Relaxed structures: Fm-3m YSe(100) on P-3m1 Rb2PtC2(10-10)

8 cells of YSe(100) on 5 of Rb2PtC2(10-10), with [010] along [1-21-6]; the film is strained by +4.2% and +1.1% in the plane and −0.5% along its normal. The learned potential PET-MAD placed the film on the substrate, for up to three pairs of terminations. DFT then relaxed up to 6 Å on each side of the interface, with the rest of the substrate held and the rest of the film rigid, and the same atoms of each slab alone.

The interface (50 C, 25 Pt, 50 Rb, 40 Se and 40 Y atoms), relaxed in r2SCAN+rVV10:
205
Lattice="-10.3811 5.3518 0 -5.1905 -10.7036 0 0 0 50.4" pbc="T T F"
Rb -8.747 -8.028 7.063
Rb -13.937 -2.676 7.063
Rb -8.747 -2.676 7.063
Rb -3.556 -2.676 7.063
Rb -8.747 2.676 7.063
C -13.824 -5.356 8.502
C -12.558 -5.357 8.484
Pt -10.598 -5.36 8.465
C -8.633 -5.356 8.502
C -7.368 -5.357 8.484
Pt -5.407 -5.36 8.465
C -3.443 -5.356 8.502
C -12.558 -0.005 8.484
Pt -10.598 -0.008 8.465
C -8.633 -0.004 8.502
C -7.368 -0.005 8.484
Pt -5.407 -0.008 8.465
C -3.443 -0.005 8.502
C -2.177 -0.005 8.484
Pt -0.216 -0.008 8.465
Rb -6.643 -8.03 10.063
Rb -11.834 -2.678 10.063
Rb -6.643 -2.678 10.063
Rb -1.453 -2.678 10.063
Rb -6.643 2.674 10.063
Rb -14.159 -5.35 11.542
Rb -8.969 -5.35 11.542
Rb -3.778 -5.35 11.542
Rb -8.969 0.001 11.542
Rb -3.778 0.001 11.542
C -8.421 -8.028 13.084
C -7.151 -8.028 13.084
Pt -5.191 -8.028 13.084
C -13.611 -2.676 13.084
C -12.341 -2.676 13.084
Pt -10.381 -2.676 13.084
C -8.421 -2.676 13.084
C -7.151 -2.676 13.084
Pt -5.191 -2.676 13.084
C -3.23 -2.676 13.084
C -1.96 -2.676 13.084
Pt -10.381 2.676 13.084
C -8.421 2.676 13.084
C -7.151 2.676 13.084
Pt -5.191 2.676 13.084
Rb -11.848 -5.352 14.628
Rb -6.658 -5.352 14.628
Rb -11.848 0 14.628
Rb -6.658 0 14.628
Rb -1.467 0 14.628
Rb -8.914 -8.028 16.173
Rb -14.104 -2.676 16.173
Rb -8.914 -2.676 16.173
Rb -3.723 -2.676 16.173
Rb -8.914 2.676 16.173
C -13.611 -5.352 17.718
C -12.341 -5.352 17.718
Pt -10.381 -5.352 17.718
C -8.421 -5.352 17.718
C -7.151 -5.352 17.718
Pt -5.191 -5.352 17.718
C -3.23 -5.352 17.718
C -12.341 0 17.718
Pt -10.381 0 17.718
C -8.421 0 17.718
C -7.151 0 17.718
Pt -5.191 0 17.718
C -3.23 0 17.718
C -1.96 0 17.718
Pt 0 0 17.718
Rb -6.658 -8.028 19.263
Rb -11.848 -2.676 19.263
Rb -6.658 -2.676 19.263
Rb -1.467 -2.676 19.263
Rb -6.658 2.676 19.263
Rb -14.104 -5.352 20.808
Rb -8.914 -5.352 20.808
Rb -3.723 -5.352 20.808
Rb -8.914 0 20.808
Rb -3.723 0 20.808
C -8.421 -8.028 22.353
C -7.151 -8.028 22.353
Pt -5.191 -8.028 22.353
C -13.611 -2.676 22.353
C -12.341 -2.676 22.353
Pt -10.381 -2.676 22.353
C -8.421 -2.676 22.353
C -7.151 -2.676 22.353
Pt -5.191 -2.676 22.353
C -3.23 -2.676 22.353
C -1.96 -2.676 22.353
Pt -10.381 2.676 22.353
C -8.421 2.676 22.353
C -7.151 2.676 22.353
Pt -5.191 2.676 22.353
Rb -11.828 -5.35 23.891
Rb -6.639 -5.348 23.907
Rb -11.816 0.005 23.91
Rb -6.625 0.002 23.901
Rb -1.447 -0.006 23.911
Rb -8.932 -8.033 25.394
Rb -14.134 -2.672 25.396
Rb -3.737 -2.685 25.417
Rb -8.934 -2.648 25.394
Rb -8.917 2.683 25.414
C -6.98 -5.351 26.976
Pt -5.02 -5.357 27.032
Pt -15.399 -5.35 27.013
C -13.439 -5.343 27.006
C -12.172 -5.342 26.958
Pt -10.209 -5.337 26.957
C -8.248 -5.342 26.969
C -3.061 -5.346 27.03
C -12.174 0.024 26.994
Pt -10.214 0.025 27.012
C -8.251 0.017 27.006
C -6.984 0.009 26.972
Pt -5.022 -0.007 26.976
C -3.06 -0.016 26.996
C -1.791 -0.019 26.989
Rb -6.737 -8.046 28.326
Rb -11.989 -2.654 28.316
Rb -6.836 -2.702 28.389
Rb -1.563 -2.673 28.414
Rb -6.685 2.72 28.38
Se -3.466 -3.386 31.543
Se -10.036 3.234 31.542
Se -6.111 -8.719 31.621
Se -11.344 -6.131 31.565
Se -7.374 -4.731 31.56
Se -12.601 -2.13 31.626
Se -8.686 -0.818 31.553
Se -4.821 0.65 31.552
Y -4.78 -6.016 31.926
Y -13.941 -4.832 31.936
Y -8.741 -7.39 32.002
Y -9.972 -3.479 31.994
Y -6.05 -2.022 32.036
Y -2.246 -0.689 31.986
Y -11.255 0.541 31.968
Y -7.453 1.854 32.033
Y -11.296 -6.108 34.526
Y -7.411 -4.755 34.524
Y -3.509 -3.41 34.514
Y -8.696 -0.74 34.522
Y -4.816 0.582 34.523
Y -10.006 3.256 34.514
Y -6.123 -8.787 34.553
Y -12.586 -2.079 34.555
Se -8.703 -7.439 34.722
Se -4.812 -6.104 34.684
Se -13.894 -4.758 34.689
Se -10.003 -3.42 34.718
Se -6.11 -2.094 34.741
Se -2.214 -0.751 34.717
Se -11.302 0.591 34.708
Se -7.406 1.935 34.74
Se -6.11 -8.775 37.496
Y -8.705 -7.438 37.496
Se -11.3 -6.1 37.496
Y -4.812 -6.1 37.496
Y -13.896 -4.762 37.496
Se -7.408 -4.762 37.496
Y -10.003 -3.424 37.496
Se -3.515 -3.424 37.496
Se -12.598 -2.086 37.496
Y -6.11 -2.086 37.496
Se -8.705 -0.748 37.496
Y -2.217 -0.748 37.496
Y -11.301 0.59 37.496
Se -4.812 0.59 37.496
Y -7.408 1.928 37.496
Se -10.003 3.266 37.496
Se -8.703 -7.439 40.281
Se -4.81 -6.101 40.281
Se -13.894 -4.763 40.281
Se -10.001 -3.425 40.281
Se -6.108 -2.088 40.281
Se -2.215 -0.75 40.281
Se -11.298 0.588 40.281
Se -7.405 1.926 40.281
Y -6.106 -8.78 40.402
Y -11.297 -6.104 40.402
Y -7.404 -4.766 40.402
Y -3.511 -3.428 40.402
Y -12.595 -2.09 40.402
Y -8.702 -0.752 40.402
Y -4.809 0.586 40.402
Y -9.999 3.261 40.402
Y -8.701 -7.44 42.988
Y -4.808 -6.102 42.988
Y -13.892 -4.764 42.988
Y -9.999 -3.426 42.988
Y -6.106 -2.088 42.988
Y -2.213 -0.75 42.988
Y -11.297 0.588 42.988
Y -7.404 1.926 42.988
Se -6.105 -8.775 43.348
Se -11.296 -6.1 43.348
Se -7.403 -4.762 43.348
Se -3.51 -3.424 43.348
Se -12.594 -2.086 43.348
Se -8.701 -0.748 43.348
Se -4.808 0.59 43.348
Se -9.998 3.266 43.348

The strained slab of Fm-3m YSe(100) alone (40 Se and 40 Y atoms), relaxed in r2SCAN+rVV10:
80
Lattice="-10.3811 5.3518 0 -5.1905 -10.7036 0 0 0 25.6" pbc="T T F"
Se -6.111 -8.775 6.886
Se -11.301 -6.099 6.886
Se -7.408 -4.761 6.886
Se -3.516 -3.423 6.886
Se -12.599 -2.085 6.886
Se -8.706 -0.747 6.886
Se -4.813 0.591 6.886
Se -10.004 3.267 6.886
Y -8.706 -7.437 7.298
Y -4.813 -6.1 7.298
Y -13.897 -4.761 7.298
Y -10.004 -3.424 7.298
Y -6.111 -2.086 7.298
Y -2.218 -0.748 7.298
Y -11.301 0.59 7.298
Y -7.409 1.928 7.298
Y -6.111 -8.776 9.85
Y -11.302 -6.1 9.85
Y -7.409 -4.762 9.85
Y -3.516 -3.424 9.85
Y -12.6 -2.086 9.85
Y -8.707 -0.748 9.85
Y -4.814 0.59 9.85
Y -10.004 3.265 9.85
Se -8.707 -7.438 10.027
Se -4.814 -6.1 10.027
Se -13.897 -4.762 10.027
Se -10.004 -3.425 10.027
Se -6.111 -2.087 10.027
Se -2.219 -0.749 10.027
Se -11.302 0.589 10.027
Se -7.409 1.927 10.027
Se -6.113 -8.773 12.804
Y -8.708 -7.435 12.804
Se -11.303 -6.097 12.804
Y -4.815 -6.097 12.804
Y -13.899 -4.759 12.804
Se -7.41 -4.759 12.804
Y -10.006 -3.421 12.804
Se -3.518 -3.421 12.804
Se -12.601 -2.083 12.804
Y -6.113 -2.083 12.804
Se -8.708 -0.746 12.804
Y -2.22 -0.746 12.804
Y -11.303 0.592 12.804
Se -4.815 0.592 12.804
Y -7.41 1.93 12.804
Se -10.006 3.268 12.804
Se -8.706 -7.437 15.589
Se -4.813 -6.099 15.589
Se -13.897 -4.761 15.589
Se -10.004 -3.423 15.589
Se -6.111 -2.085 15.589
Se -2.218 -0.747 15.589
Se -11.301 0.59 15.589
Se -7.408 1.929 15.589
Y -6.109 -8.778 15.71
Y -11.3 -6.102 15.71
Y -7.407 -4.764 15.71
Y -3.514 -3.426 15.71
Y -12.597 -2.088 15.71
Y -8.704 -0.75 15.71
Y -4.812 0.588 15.71
Y -10.002 3.264 15.71
Y -8.704 -7.437 18.296
Y -4.811 -6.1 18.296
Y -13.895 -4.761 18.296
Y -10.002 -3.424 18.296
Y -6.109 -2.086 18.296
Y -2.216 -0.748 18.296
Y -11.299 0.59 18.296
Y -7.407 1.928 18.296
Se -6.108 -8.773 18.655
Se -11.299 -6.097 18.655
Se -7.406 -4.759 18.655
Se -3.513 -3.421 18.655
Se -12.596 -2.083 18.655
Se -8.704 -0.745 18.655
Se -4.811 0.592 18.655
Se -10.001 3.268 18.655
